Relaxed structures: P63mc PbI2(0001) on Pnma SnSe(100)

2 cells of PbI2(0001) on 2 of SnSe(100), with [11-20] along [001]; the film is strained by +3.9% and +0.8% in the plane and −2.6% along its normal. The learned potential PET-MAD placed the film on the substrate, for up to three pairs of terminations. DFT then relaxed up to 6 Å on each side of the interface, with the rest of the substrate held and the rest of the film rigid, and the same atoms of each slab alone.

The interface (16 I, 8 Pb, 16 Se and 16 Sn atoms), relaxed in r2SCAN+rVV10:
56
Lattice="0 4.6081 0 -8.2244 0 0 0 0 61.44" pbc="T T F"
Sn -5.156 4.126 6.723
Sn -1.044 4.126 6.723
Se -7.212 2.27 7.028
Se -3.1 2.27 7.028
Se -5.158 4.575 9.425
Se -1.046 4.575 9.425
Sn -7.215 1.81 9.727
Sn -3.103 1.81 9.727
Sn -5.14 2.869 12.487
Sn -1.028 2.869 12.487
Se -7.196 0.089 12.822
Se -3.084 0.089 12.822
Se -5.14 2.393 15.211
Se -1.028 2.393 15.211
Sn -7.196 0.565 15.547
Sn -3.084 0.565 15.547
Sn -5.14 4.043 18.23
Sn -1.028 4.043 18.23
Se -7.196 2.216 18.565
Se -3.084 2.216 18.565
Se -5.14 4.519 20.954
Se -1.028 4.519 20.954
Sn -7.196 1.739 21.29
Sn -3.084 1.739 21.29
Sn -5.134 2.796 24.003
Sn -1.022 2.786 24.035
Se -7.193 0.035 24.343
Se -3.075 0.035 24.342
Se -1.021 2.337 26.74
Se -5.133 2.355 26.694
Sn -7.177 0.49 27.024
Sn -3.089 0.489 27.022
I -5.157 1.599 30.44
I -1.041 3.915 30.422
Pb -2.434 1.6 32.246
Pb -6.557 3.92 32.251
I -7.954 1.603 34.067
I -3.837 3.91 34.061
I -5.276 1.59 37.33
I -1.164 3.894 37.33
Pb -7.995 1.594 39.148
Pb -3.883 3.898 39.148
I -2.49 1.593 40.968
I -6.603 3.897 40.968
I -5.212 1.592 44.207
I -1.1 3.896 44.207
Pb -2.5 1.592 46.025
Pb -6.612 3.896 46.025
I -8.007 1.593 47.844
I -3.894 3.897 47.844
I -5.336 1.596 51.1
I -1.224 3.9 51.1
Pb -8.049 1.599 52.913
Pb -3.936 3.903 52.913
I -2.537 1.595 54.736
I -6.649 3.899 54.736

The strained slab of P63mc PbI2(0001) alone (16 I and 8 Pb atoms), relaxed in r2SCAN+rVV10:
24
Lattice="0 4.6081 0 -8.2244 0 0 0 0 38.4" pbc="T T F"
I -5.158 1.58 7.039
I -1.047 3.881 7.039
Pb -2.445 1.581 8.863
Pb -6.556 3.888 8.863
I -7.958 1.582 10.678
I -3.843 3.881 10.679
I -5.286 1.578 13.954
I -1.174 3.882 13.954
Pb -8.005 1.582 15.773
Pb -3.893 3.886 15.773
I -2.501 1.581 17.593
I -6.613 3.885 17.593
I -5.222 1.58 20.831
I -1.11 3.884 20.831
Pb -2.51 1.58 22.65
Pb -6.622 3.884 22.65
I -8.017 1.581 24.469
I -3.904 3.885 24.469
I -5.346 1.584 27.725
I -1.234 3.888 27.725
Pb -8.059 1.587 29.538
Pb -3.947 3.891 29.538
I -2.547 1.583 31.361
I -6.659 3.887 31.361
